Relaxed structures from a DFT study of the Si vacancy at the C core of the basal 90° Shockley partial in SiC (P63mc)

They can include metastable forms and reference structures, such as a clean host or a free molecule. Learned potentials proposed many of the starting structures, and made any amorphous part.

The defect in the dipole's cell (C448Si447, charge +1, net moment 1 μB), relaxed in r2SCAN:
895
Lattice="19.5304 -20.1947 -1.4829 17.7455 20.1947 1.5496 0 0 12.3107" pbc="T T T"
C 19.094 -17.972 -0.011
Si 20.888 -17.343 -0.003
C 20.973 -15.45 0.013
C 15.681 -15.43 -0.003
Si 17.454 -14.808 0.007
Si 22.763 -14.821 0.022
C 17.495 -12.915 0.023
C 22.808 -12.918 0.037
Si 15.733 -12.287 0.02
Si 21.035 -12.287 0.033
C 10.426 -10.41 0.029
C 15.738 -10.409 0.033
C 21.051 -10.393 0.044
Si 13.967 -9.797 0.031
Si 19.272 -9.767 0.041
C 8.655 -7.933 0.024
C 13.954 -7.922 0.041
Si 10.43 -7.361 0.043
Si 15.712 -7.283 0.047
C 31.817 -5.322 0.033
Si 12.189 -4.875 0.046
Si 6.969 -4.786 0.014
Si 28.181 -4.576 0.037
C 7.083 -2.881 0.01
C 33.74 -2.816 0.009
C 28.169 -2.602 0.003
Si 5.371 -2.219 -0.035
Si 31.969 -2.154 -0.013
Si 13.525 0.23 0.043
Si 26.379 -12.309 0.053
C 26.395 -10.394 0.056
Si 24.616 -9.745 0.053
C 19.254 -7.87 0.053
C 24.616 -7.829 0.063
C 29.974 -7.83 0.053
Si 21.026 -7.234 0.06
Si 26.4 -7.177 0.066
C 10.442 -5.506 0.066
C 15.671 -5.403 0.056
C 20.974 -5.342 0.075
C 26.385 -5.256 0.078
Si 17.417 -4.745 0.065
Si 22.742 -4.693 0.086
C 12.186 -3.029 0.05
C 17.312 -2.854 0.076
C 22.623 -2.799 0.112
Si 15.534 -2.248 0.066
Si 20.797 -2.19 0.099
Si 26.223 -2.074 0.127
C 15.315 -0.365 0.071
C 20.567 -0.307 0.116
Si 18.76 0.315 0.095
Si 10.516 -2.342 0.166
Si 24.036 0.371 0.182
C 25.832 -0.218 0.292
C 10.934 -0.462 0.675
C 29.617 -0.196 1.307
C 12.478 -0.511 1.407
C 8.422 -0.282 1.433
Si 4.775 0.312 1.448
C 9.898 0.311 1.424
Si 31.407 0.382 1.434
Si 18.235 -17.337 1.529
C 18.32 -15.446 1.545
Si 14.824 -14.784 1.538
C 4.47 -2.849 1.505
C 31.001 -2.762 1.538
Si 2.732 -2.204 1.495
Si 7.987 -2.229 1.528
Si 34.674 -2.189 1.543
Si 29.209 -2.053 1.503
C 2.948 -0.309 1.463
C 34.88 -0.295 1.506
Si 36.682 0.331 1.527
C 4.916 2.199 1.479
C 31.577 2.271 1.507
Si 6.737 2.796 1.486
Si 33.351 2.876 1.526
Si 28.155 3.021 1.527
C 6.796 4.693 1.515
C 28.168 4.871 1.544
Si 29.939 5.448 1.545
C 12.2 9.763 1.548
Si 10.426 10.432 1.543
C 15.804 12.301 1.537
Si 17.589 12.929 1.539
Si 12.243 12.968 1.532
C 17.656 14.824 1.525
C 22.943 14.803 1.547
Si 14.104 15.48 1.515
Si 19.447 15.458 1.529
C 19.572 17.355 1.511
Si 17.821 17.995 1.5
C 23.641 -15.463 1.56
Si 20.101 -14.814 1.553
C 14.851 -12.9 1.556
C 20.146 -12.916 1.568
C 25.478 -12.938 1.588
Si 13.086 -12.279 1.555
Si 18.379 -12.29 1.565
Si 23.703 -12.29 1.58
C 13.086 -10.411 1.569
C 18.389 -10.402 1.577
C 23.722 -10.387 1.589
Si 11.313 -9.81 1.571
Si 16.616 -9.779 1.575
Si 21.94 -9.755 1.586
Si 27.289 -9.748 1.597
C 11.309 -7.942 1.584
C 16.595 -7.89 1.588
C 21.93 -7.852 1.598
C 27.297 -7.82 1.602
Si 7.778 -7.322 1.556
Si 13.075 -7.334 1.583
Si 18.359 -7.253 1.594
Si 23.709 -7.209 1.604
Si 29.081 -7.174 1.591
C 13.057 -5.468 1.591
C 7.809 -5.446 1.554
C 18.305 -5.366 1.608
C 23.668 -5.31 1.62
C 29.095 -5.239 1.578
Si 9.568 -4.902 1.579
Si 14.793 -4.792 1.595
Si 20.062 -4.719 1.616
Si 30.927 -4.664 1.569
Si 25.448 -4.645 1.627
C 9.627 -3.016 1.628
C 14.71 -2.906 1.599
C 19.939 -2.826 1.635
Si 12.953 -2.341 1.562
Si 18.133 -2.212 1.626
C 17.904 -0.328 1.637
Si 16.082 0.285 1.627
C 10.253 1.87 1.594
C 15.909 2.176 1.608
C 21.235 2.229 1.627
C 26.419 2.393 1.635
Si 12.192 2.625 1.576
Si 17.677 2.824 1.611
Si 22.974 2.879 1.634
C 12.166 4.578 1.567
C 17.592 4.712 1.593
C 22.908 4.765 1.606
Si 8.603 5.29 1.553
Si 13.973 5.275 1.576
Si 19.361 5.36 1.597
Si 24.652 5.437 1.596
C 8.624 7.217 1.551
C 13.965 7.199 1.565
C 19.327 7.255 1.581
C 24.636 7.31 1.582
C 29.947 7.318 1.564
Si 12.188 7.846 1.559
Si 17.544 7.869 1.574
Si 22.862 7.903 1.583
Si 28.174 7.923 1.567
C 17.546 9.764 1.56
C 22.859 9.781 1.572
Si 15.771 10.396 1.552
Si 21.091 10.407 1.564
Si 26.396 10.391 1.575
C 21.115 12.3 1.55
Si 22.887 12.915 1.555
C 25.351 -2.745 1.662
Si 23.486 -2.155 1.657
C 23.209 -0.277 1.707
Si 21.408 0.338 1.661
Si 26.615 0.547 1.875
Si 28.826 0.547 2.809
Si 5.361 -2.221 3.039
C 5.617 -0.331 2.992
C 32.236 -0.267 2.987
Si 2.068 0.326 3.002
Si 7.452 0.289 2.978
Si 34.034 0.344 3.039
C 2.226 2.216 3.018
C 28.998 2.394 3.046
Si 4.032 2.838 3.024
C 16.904 17.361 3.04
C 19.094 -17.973 3.068
Si 20.887 -17.345 3.077
C 20.973 -15.451 3.092
C 15.681 -15.43 3.075
Si 17.454 -14.808 3.085
Si 22.762 -14.821 3.102
C 17.494 -12.915 3.1
C 22.808 -12.918 3.116
Si 15.732 -12.287 3.098
Si 21.035 -12.287 3.111
Si 26.38 -12.312 3.132
C 10.426 -10.409 3.107
C 15.736 -10.408 3.111
C 21.05 -10.393 3.122
C 26.396 -10.396 3.134
Si 13.966 -9.795 3.113
Si 19.272 -9.766 3.119
Si 24.617 -9.746 3.131
C 8.655 -7.927 3.099
C 13.95 -7.918 3.128
C 19.254 -7.87 3.131
C 24.617 -7.83 3.141
C 29.974 -7.831 3.13
Si 10.427 -7.349 3.12
Si 15.708 -7.279 3.13
Si 21.026 -7.233 3.138
Si 26.401 -7.177 3.143
C 10.433 -5.47 3.138
C 15.659 -5.397 3.145
C 31.817 -5.322 3.111
Si 12.207 -4.891 3.134
Si 6.97 -4.784 3.08
Si 17.403 -4.739 3.147
Si 28.182 -4.577 3.114
C 12.189 -3.001 3.136
C 7.084 -2.881 3.053
C 33.741 -2.816 3.086
C 28.17 -2.603 3.08
Si 31.97 -2.154 3.065
C 15.127 -0.369 3.125
Si 13.182 0.202 3.09
C 13.142 2.093 3.124
C 7.59 2.16 3.054
C 34.198 2.234 3.064
Si 9.431 2.664 3.121
Si 14.951 2.766 3.128
Si 30.758 2.939 3.053
C 9.493 4.599 3.097
C 14.888 4.664 3.119
C 20.259 4.736 3.139
C 25.534 4.837 3.135
C 30.803 4.814 3.08
Si 5.91 5.346 3.058
Si 11.284 5.254 3.104
Si 16.674 5.328 3.124
Si 22.016 5.385 3.14
Si 27.29 5.469 3.094
C 11.295 7.189 3.095
C 16.65 7.231 3.112
C 21.987 7.274 3.123
C 27.288 7.332 3.104
Si 14.863 7.846 3.103
Si 9.521 7.856 3.09
Si 20.21 7.885 3.118
Si 25.514 7.921 3.117
C 9.533 9.78 3.083
C 14.874 9.752 3.09
C 20.208 9.773 3.104
C 25.511 9.788 3.115
Si 13.099 10.404 3.084
Si 18.436 10.401 3.096
Si 23.74 10.404 3.109
C 13.128 12.318 3.072
C 18.467 12.3 3.081
C 23.754 12.286 3.098
Si 14.922 12.937 3.072
Si 20.244 12.928 3.085
C 14.982 14.835 3.057
C 20.31 14.819 3.072
Si 22.09 15.448 3.077
Si 16.785 15.463 3.059
C 20.973 -5.342 3.153
C 26.386 -5.256 3.155
Si 22.741 -4.693 3.163
C 17.276 -2.846 3.159
C 22.62 -2.799 3.19
Si 10.449 -2.729 3.184
Si 15.476 -2.241 3.153
Si 20.793 -2.188 3.177
Si 26.225 -2.074 3.204
C 20.562 -0.305 3.193
Si 18.75 0.315 3.171
C 18.585 2.207 3.151
C 23.855 2.263 3.179
Si 20.339 2.849 3.159
Si 25.559 2.974 3.171
Si 24.04 0.372 3.26
C 25.834 -0.218 3.37
C 29.618 -0.196 4.384
C 8.297 -0.411 4.473
C 2.916 -0.312 4.542
Si 4.722 0.311 4.529
Si 31.408 0.382 4.512
C 18.008 19.891 4.549
Si 18.235 -17.337 4.607
C 23.64 -15.462 4.642
C 18.319 -15.446 4.622
Si 14.824 -14.783 4.616
Si 20.1 -14.814 4.632
C 14.85 -12.9 4.634
C 20.145 -12.915 4.646
Si 13.085 -12.278 4.634
Si 18.378 -12.289 4.642
C 13.084 -10.41 4.648
Si 11.311 -9.805 4.648
Si 7.777 -7.324 4.634
C 7.805 -5.449 4.626
Si 30.928 -4.664 4.646
C 4.46 -2.859 4.576
C 31.001 -2.762 4.615
Si 7.934 -2.276 4.597
Si 2.723 -2.207 4.57
Si 34.674 -2.19 4.621
Si 29.209 -2.053 4.581
C 34.88 -0.296 4.584
Si 36.681 0.33 4.606
C 4.899 2.199 4.569
C 31.578 2.271 4.585
Si 6.718 2.804 4.591
Si 33.352 2.876 4.603
Si 28.156 3.021 4.605
C 6.791 4.697 4.606
C 28.168 4.871 4.622
Si 8.603 5.28 4.636
Si 29.939 5.448 4.623
C 8.626 7.211 4.628
C 13.97 7.208 4.644
C 29.946 7.319 4.641
Si 12.189 7.844 4.634
Si 17.543 7.868 4.648
Si 28.173 7.923 4.645
C 12.2 9.762 4.624
C 17.546 9.763 4.634
C 22.859 9.781 4.648
Si 10.426 10.431 4.62
Si 15.771 10.395 4.626
Si 21.091 10.407 4.64
C 15.803 12.301 4.612
C 21.115 12.3 4.627
Si 17.588 12.929 4.615
Si 22.887 12.915 4.632
Si 12.243 12.968 4.608
C 17.655 14.824 4.601
C 22.944 14.803 4.62
Si 14.104 15.48 4.592
Si 19.446 15.457 4.605
C 19.569 17.355 4.584
Si 17.818 17.995 4.575
C 25.478 -12.935 4.668
Si 23.703 -12.288 4.659
C 18.388 -10.401 4.655
C 23.722 -10.386 4.667
Si 16.615 -9.777 4.654
Si 21.94 -9.754 4.664
Si 27.289 -9.746 4.675
C 11.304 -7.935 4.659
C 16.595 -7.888 4.667
C 21.93 -7.852 4.675
C 27.297 -7.819 4.679
Si 13.067 -7.321 4.67
Si 18.358 -7.251 4.671
Si 23.709 -7.209 4.681
Si 29.081 -7.173 4.668
C 13.038 -5.447 4.692
C 18.302 -5.363 4.684
C 23.669 -5.31 4.697
C 29.096 -5.238 4.656
Si 9.562 -4.897 4.701
Si 14.771 -4.772 4.685
Si 20.059 -4.717 4.693
Si 25.448 -4.645 4.704
C 9.614 -2.997 4.741
C 14.65 -2.881 4.696
C 19.93 -2.823 4.709
C 25.352 -2.745 4.739
Si 12.862 -2.289 4.718
Si 18.119 -2.208 4.697
Si 23.487 -2.155 4.733
C 12.353 -0.461 4.684
C 17.867 -0.326 4.692
Si 16.018 0.284 4.67
Si 21.41 0.339 4.734
C 10.37 2.031 4.689
C 15.888 2.175 4.667
C 21.236 2.23 4.702
C 26.419 2.393 4.712
Si 12.212 2.697 4.668
Si 17.665 2.82 4.678
Si 22.974 2.88 4.711
C 12.187 4.617 4.651
C 17.586 4.71 4.666
C 22.909 4.766 4.682
Si 13.98 5.292 4.655
Si 19.357 5.359 4.671
Si 24.652 5.437 4.673
C 19.326 7.254 4.657
C 24.636 7.31 4.659
Si 22.862 7.904 4.659
Si 26.397 10.393 4.652
C 23.211 -0.277 4.782
Si 10.16 0.151 4.975
Si 26.616 0.547 4.953
Si 28.827 0.547 5.886
Si 7.374 0.245 6.005
C 19.092 -17.973 6.147
C 7.048 -2.943 6.121
Si 5.344 -2.24 6.114
Si 31.97 -2.154 6.143
C 5.563 -0.344 6.057
C 32.236 -0.267 6.066
Si 2.062 0.324 6.089
Si 34.034 0.344 6.117
C 7.619 2.13 6.127
C 2.222 2.215 6.102
C 34.197 2.234 6.142
C 28.998 2.394 6.123
Si 4.027 2.838 6.11
Si 30.758 2.939 6.13
Si 5.909 5.35 6.143
C 13.128 12.32 6.149
Si 14.922 12.937 6.148
C 14.983 14.835 6.134
C 20.306 14.816 6.147
Si 16.786 15.463 6.136
C 16.905 17.361 6.118
Si 20.884 -17.344 6.157
C 20.971 -15.451 6.17
C 15.68 -15.43 6.152
Si 17.454 -14.808 6.162
Si 22.76 -14.819 6.18
C 17.494 -12.914 6.178
C 22.806 -12.916 6.193
Si 15.731 -12.286 6.175
Si 21.034 -12.286 6.188
Si 26.38 -12.307 6.21
C 10.426 -10.407 6.184
C 15.735 -10.407 6.189
C 21.05 -10.392 6.199
C 26.396 -10.392 6.212
Si 13.965 -9.792 6.19
Si 19.272 -9.766 6.196
Si 24.617 -9.744 6.209
C 8.652 -7.931 6.177
C 13.949 -7.915 6.204
C 19.255 -7.87 6.207
C 24.617 -7.829 6.218
C 29.974 -7.829 6.208
Si 10.423 -7.348 6.201
Si 15.706 -7.274 6.206
Si 21.026 -7.233 6.214
Si 26.401 -7.176 6.221
C 10.422 -5.486 6.228
C 15.656 -5.39 6.22
C 20.974 -5.341 6.227
C 26.386 -5.255 6.233
C 31.817 -5.322 6.188
Si 6.952 -4.819 6.159
Si 12.158 -4.829 6.235
Si 17.402 -4.737 6.223
Si 22.742 -4.692 6.239
Si 28.182 -4.576 6.192
C 17.275 -2.844 6.234
C 33.741 -2.816 6.164
C 28.17 -2.602 6.158
Si 15.477 -2.233 6.23
Si 20.793 -2.188 6.248
C 15.173 -0.356 6.217
Si 13.295 0.245 6.222
Si 18.746 0.317 6.228
C 13.182 2.136 6.205
C 18.582 2.208 6.218
Si 9.481 2.695 6.231
Si 14.974 2.789 6.205
Si 20.338 2.849 6.231
Si 25.558 2.974 6.248
C 9.501 4.619 6.193
C 14.905 4.684 6.197
C 20.259 4.737 6.214
C 25.534 4.838 6.213
C 30.802 4.814 6.157
Si 11.298 5.278 6.189
Si 16.684 5.337 6.201
Si 22.016 5.385 6.216
Si 27.29 5.469 6.171
C 11.298 7.203 6.176
C 16.656 7.238 6.189
C 21.987 7.274 6.199
C 27.287 7.332 6.182
Si 9.521 7.859 6.168
Si 14.87 7.857 6.179
Si 20.21 7.885 6.193
Si 25.514 7.922 6.194
C 9.533 9.782 6.16
C 14.876 9.759 6.166
C 20.207 9.772 6.179
C 25.511 9.788 6.191
Si 13.1 10.406 6.16
Si 18.435 10.401 6.171
Si 23.739 10.402 6.186
C 18.464 12.299 6.157
C 23.752 12.284 6.175
Si 20.241 12.926 6.162
Si 22.086 15.44 6.153
C 12.096 -2.946 6.266
C 22.621 -2.798 6.264
Si 26.225 -2.074 6.281
C 20.559 -0.305 6.259
Si 24.04 0.372 6.336
C 23.855 2.264 6.256
Si 10.352 -2.374 6.364
C 25.835 -0.218 6.447
C 9.811 -0.563 6.726
C 8.281 -0.542 7.394
C 29.617 -0.196 7.462
C 2.923 -0.313 7.628
Si 4.735 0.307 7.616
Si 31.408 0.382 7.589
C 4.912 2.196 7.646
C 18.004 19.89 7.632
Si 18.233 -17.337 7.685
C 23.64 -15.462 7.717
C 18.319 -15.445 7.7
Si 14.824 -14.783 7.693
Si 20.099 -14.813 7.709
C 14.85 -12.9 7.711
C 20.145 -12.915 7.724
C 25.477 -12.934 7.744
Si 13.085 -12.279 7.71
Si 18.378 -12.289 7.72
Si 23.703 -12.287 7.736
C 13.084 -10.411 7.724
C 18.388 -10.401 7.731
C 23.722 -10.385 7.744
Si 11.312 -9.804 7.726
Si 16.616 -9.777 7.729
Si 21.94 -9.754 7.741
C 11.304 -7.936 7.738
C 16.597 -7.889 7.74
Si 7.771 -7.331 7.715
Si 13.065 -7.312 7.743
Si 18.36 -7.252 7.746
Si 29.081 -7.172 7.746
C 7.792 -5.469 7.709
C 29.096 -5.238 7.734
Si 30.928 -4.663 7.724
C 4.46 -2.864 7.662
C 31.001 -2.762 7.693
Si 7.896 -2.373 7.674
Si 2.725 -2.209 7.653
Si 34.675 -2.19 7.699
Si 29.209 -2.053 7.659
C 34.88 -0.296 7.664
Si 16.091 0.297 7.742
Si 36.681 0.33 7.688
C 15.914 2.188 7.743
C 31.578 2.271 7.662
Si 6.742 2.793 7.663
Si 33.351 2.876 7.681
Si 28.155 3.021 7.683
C 6.798 4.693 7.682
C 12.221 4.662 7.733
C 17.597 4.718 7.744
C 28.168 4.87 7.699
Si 8.608 5.291 7.722
Si 14.005 5.32 7.734
Si 19.364 5.363 7.748
Si 24.652 5.437 7.75
Si 29.938 5.448 7.7
C 8.626 7.219 7.709
C 13.981 7.228 7.722
C 19.33 7.257 7.734
C 24.636 7.31 7.736
C 29.946 7.318 7.719
Si 12.195 7.855 7.713
Si 17.548 7.874 7.726
Si 22.862 7.903 7.736
Si 28.173 7.924 7.722
C 12.201 9.769 7.702
C 17.547 9.766 7.712
C 22.857 9.779 7.725
Si 10.426 10.435 7.698
Si 15.772 10.399 7.704
Si 21.088 10.404 7.718
Si 26.396 10.393 7.73
C 15.803 12.303 7.69
C 21.109 12.294 7.704
Si 17.588 12.929 7.693
Si 22.879 12.904 7.711
Si 12.244 12.969 7.686
C 17.655 14.823 7.679
C 22.928 14.785 7.698
Si 14.105 15.48 7.67
Si 19.446 15.455 7.683
C 19.569 17.353 7.665
Si 17.818 17.994 7.655
Si 27.289 -9.744 7.753
C 21.93 -7.851 7.751
C 27.297 -7.817 7.757
Si 23.709 -7.208 7.759
C 13.036 -5.439 7.76
C 18.306 -5.364 7.757
C 23.669 -5.309 7.774
Si 9.555 -4.901 7.783
Si 14.771 -4.769 7.761
Si 20.063 -4.718 7.767
Si 25.448 -4.644 7.781
C 14.669 -2.876 7.776
C 19.94 -2.825 7.782
C 25.351 -2.744 7.816
Si 12.893 -2.273 7.801
Si 18.135 -2.208 7.767
Si 23.487 -2.155 7.809
C 12.564 -0.393 7.84
C 17.908 -0.325 7.762
Si 21.407 0.338 7.806
C 10.489 2.093 7.802
C 21.233 2.23 7.777
C 26.419 2.393 7.79
Si 12.283 2.763 7.758
Si 17.681 2.829 7.754
Si 22.973 2.88 7.787
C 22.908 4.766 7.759
C 9.573 -3.07 7.856
C 23.209 -0.277 7.857
Si 26.615 0.547 8.031
Si 10.717 0.209 8.09
Si 7.512 0.228 9.034
Si 28.826 0.547 8.964
C 5.641 -0.344 9.119
C 32.236 -0.267 9.144
C 19.093 -17.972 9.224
Si 20.886 -17.343 9.233
C 15.68 -15.43 9.23
C 20.971 -15.45 9.247
Si 17.454 -14.807 9.24
Si 6.953 -4.825 9.245
C 7.044 -2.95 9.231
C 33.741 -2.816 9.242
C 28.169 -2.602 9.235
Si 5.355 -2.236 9.197
Si 31.97 -2.154 9.22
Si 2.072 0.325 9.17
Si 34.033 0.344 9.196
C 7.673 2.124 9.181
C 2.225 2.216 9.178
C 34.196 2.234 9.22
C 28.997 2.394 9.201
Si 4.03 2.838 9.182
Si 30.757 2.939 9.208
C 30.802 4.813 9.235
Si 5.909 5.351 9.215
Si 27.29 5.469 9.249
Si 9.523 7.867 9.246
C 9.533 9.787 9.238
C 14.878 9.764 9.246
Si 13.101 10.409 9.24
C 13.128 12.322 9.228
C 18.463 12.299 9.236
Si 14.923 12.938 9.227
Si 20.24 12.923 9.24
C 14.983 14.836 9.213
C 20.304 14.814 9.227
Si 22.084 15.434 9.234
Si 16.787 15.462 9.215
C 16.905 17.361 9.198
Si 22.761 -14.82 9.256
C 17.494 -12.915 9.255
C 22.807 -12.917 9.27
Si 15.732 -12.287 9.253
Si 21.035 -12.286 9.266
Si 26.379 -12.305 9.286
C 10.426 -10.41 9.261
C 15.737 -10.408 9.265
C 21.05 -10.392 9.276
C 26.395 -10.391 9.289
Si 13.966 -9.795 9.263
Si 19.273 -9.766 9.273
Si 24.616 -9.743 9.286
C 8.652 -7.932 9.258
C 13.953 -7.919 9.273
C 19.256 -7.87 9.284
C 24.616 -7.828 9.296
C 29.974 -7.828 9.286
Si 10.426 -7.349 9.283
Si 15.71 -7.278 9.279
Si 21.027 -7.233 9.291
Si 26.4 -7.176 9.299
C 10.428 -5.494 9.311
C 15.667 -5.396 9.289
C 20.975 -5.342 9.305
C 26.385 -5.255 9.311
C 31.817 -5.322 9.267
Si 12.164 -4.835 9.301
Si 17.413 -4.741 9.297
Si 22.743 -4.693 9.317
Si 28.182 -4.576 9.27
C 12.115 -2.954 9.328
C 17.305 -2.849 9.307
C 22.624 -2.799 9.342
Si 15.523 -2.234 9.3
Si 20.799 -2.189 9.325
C 15.302 -0.35 9.294
C 20.569 -0.306 9.338
Si 13.505 0.27 9.296
Si 18.764 0.317 9.31
C 13.243 2.16 9.293
C 18.587 2.21 9.3
C 23.853 2.263 9.334
Si 9.539 2.699 9.305
Si 15.013 2.813 9.289
Si 20.341 2.85 9.311
Si 25.557 2.973 9.326
C 9.515 4.629 9.274
C 14.925 4.702 9.276
C 20.261 4.738 9.293
C 25.533 4.837 9.29
Si 11.309 5.294 9.268
Si 16.698 5.348 9.28
Si 22.018 5.386 9.295
C 11.301 7.214 9.255
C 16.663 7.246 9.268
C 21.988 7.274 9.278
C 27.287 7.332 9.259
Si 14.877 7.865 9.259
Si 20.211 7.886 9.272
Si 25.513 7.921 9.272
C 20.206 9.772 9.259
C 25.511 9.787 9.27
Si 18.435 10.402 9.251
Si 23.737 10.398 9.264
C 23.746 12.276 9.254
Si 10.365 -2.389 9.419
Si 26.223 -2.074 9.359
Si 24.036 0.371 9.413
C 25.831 -0.218 9.525
C 9.972 -0.552 9.802
C 8.395 -0.507 10.48
C 29.617 -0.196 10.54
C 4.469 -2.855 10.746
Si 2.733 -2.205 10.732
Si 29.209 -2.053 10.736
C 2.954 -0.311 10.703
C 34.88 -0.296 10.742
Si 4.787 0.308 10.681
Si 31.407 0.382 10.667
C 4.922 2.197 10.711
C 31.577 2.271 10.74
Si 6.747 2.791 10.71
C 6.8 4.693 10.746
Si 14.104 15.48 10.748
C 19.572 17.353 10.746
Si 17.82 17.994 10.735
C 18.01 19.89 10.713
Si 18.234 -17.336 10.762
C 23.642 -15.464 10.792
C 18.319 -15.445 10.778
Si 14.824 -14.784 10.771
Si 20.099 -14.813 10.787
C 14.851 -12.901 10.789
C 20.146 -12.915 10.801
C 25.478 -12.936 10.819
Si 13.086 -12.28 10.788
Si 18.378 -12.29 10.797
Si 23.703 -12.289 10.812
C 13.086 -10.413 10.8
C 18.389 -10.402 10.809
C 23.722 -10.386 10.822
Si 11.314 -9.81 10.802
Si 16.616 -9.779 10.806
Si 21.94 -9.754 10.819
Si 27.289 -9.745 10.83
C 11.31 -7.946 10.815
C 16.598 -7.891 10.817
C 21.93 -7.851 10.83
C 27.297 -7.818 10.835
Si 7.777 -7.321 10.794
Si 13.073 -7.326 10.812
Si 18.361 -7.254 10.824
Si 23.708 -7.208 10.837
Si 29.081 -7.172 10.824
C 13.054 -5.461 10.82
C 7.806 -5.45 10.796
C 18.31 -5.367 10.835
C 29.095 -5.238 10.811
Si 14.788 -4.783 10.829
Si 20.067 -4.719 10.846
Si 30.927 -4.663 10.802
C 14.714 -2.893 10.836
C 31.001 -2.762 10.771
Si 7.945 -2.336 10.751
Si 12.955 -2.301 10.837
Si 18.149 -2.212 10.849
Si 34.675 -2.19 10.777
C 12.754 -0.415 10.822
Si 16.137 0.296 10.837
Si 36.682 0.331 10.764
C 15.925 2.187 10.836
Si 12.312 2.775 10.834
Si 17.688 2.831 10.84
Si 33.351 2.876 10.759
Si 28.155 3.021 10.76
C 12.23 4.668 10.809
C 17.6 4.72 10.826
C 22.908 4.765 10.838
C 28.167 4.87 10.777
Si 8.606 5.298 10.789
Si 14.011 5.325 10.811
Si 19.366 5.364 10.83
Si 24.652 5.437 10.828
Si 29.938 5.447 10.778
C 8.624 7.224 10.784
C 13.983 7.23 10.799
C 19.331 7.258 10.814
C 24.636 7.31 10.814
C 29.946 7.318 10.796
Si 12.195 7.855 10.794
Si 17.549 7.874 10.807
Si 22.862 7.902 10.816
Si 28.173 7.923 10.799
C 12.202 9.769 10.781
C 17.547 9.767 10.793
C 22.857 9.779 10.805
Si 10.427 10.435 10.776
Si 15.772 10.399 10.786
Si 21.088 10.404 10.797
Si 26.396 10.393 10.81
C 15.803 12.303 10.77
C 21.108 12.293 10.783
Si 17.589 12.929 10.772
Si 22.879 12.903 10.789
Si 12.244 12.969 10.765
C 17.656 14.823 10.759
C 22.928 14.783 10.78
Si 19.447 15.456 10.763
C 23.668 -5.309 10.852
Si 9.575 -4.881 10.858
Si 25.448 -4.644 10.859
C 19.949 -2.827 10.863
C 25.351 -2.744 10.895
Si 23.486 -2.156 10.889
C 17.936 -0.327 10.853
C 23.208 -0.278 10.938
Si 21.406 0.337 10.89
C 10.531 2.086 10.885
C 21.233 2.229 10.858
C 26.418 2.392 10.868
Si 22.973 2.879 10.866
C 9.62 -3.033 10.956
Si 11.005 0.215 11.113
Si 26.614 0.546 11.108
Si 28.825 0.547 12.042
Si 7.568 0.272 12.143
C 5.683 -0.333 12.21
C 32.235 -0.267 12.221
Si 2.079 0.326 12.239
C 7.647 2.154 12.235
Si 34.033 0.344 12.272
C 2.229 2.217 12.251
C 34.197 2.235 12.297
C 28.997 2.394 12.278
Si 9.484 2.707 12.337
Si 4.036 2.837 12.252
Si 30.757 2.939 12.286
C 9.502 4.63 12.336
C 30.802 4.813 12.312
Si 5.911 5.347 12.286
Si 11.295 5.277 12.341
Si 27.29 5.469 12.327
C 11.298 7.203 12.331
C 16.657 7.24 12.347
C 27.288 7.332 12.337
Si 9.521 7.863 12.324
Si 14.87 7.854 12.341
C 9.533 9.785 12.316
C 14.876 9.758 12.327
C 20.207 9.773 12.339
C 25.511 9.786 12.348
Si 13.1 10.406 12.32
Si 18.436 10.402 12.33
Si 23.739 10.402 12.343
C 13.128 12.32 12.306
C 18.465 12.3 12.315
C 23.752 12.282 12.332
Si 14.922 12.938 12.306
Si 20.242 12.926 12.319
C 14.983 14.835 12.291
C 20.307 14.817 12.307
Si 22.089 15.442 12.312
Si 16.786 15.463 12.293
C 16.905 17.361 12.275
C 13.228 2.116 12.373
C 18.587 2.207 12.387
C 23.853 2.263 12.412
Si 15 2.796 12.376
Si 20.341 2.849 12.393
Si 25.557 2.973 12.404
C 14.912 4.686 12.355
C 20.26 4.737 12.373
C 25.534 4.837 12.368
Si 16.69 5.34 12.361
Si 22.017 5.385 12.374
C 21.988 7.274 12.357
Si 20.211 7.886 12.352
Si 25.514 7.921 12.35
C 18.014 19.891 13.786
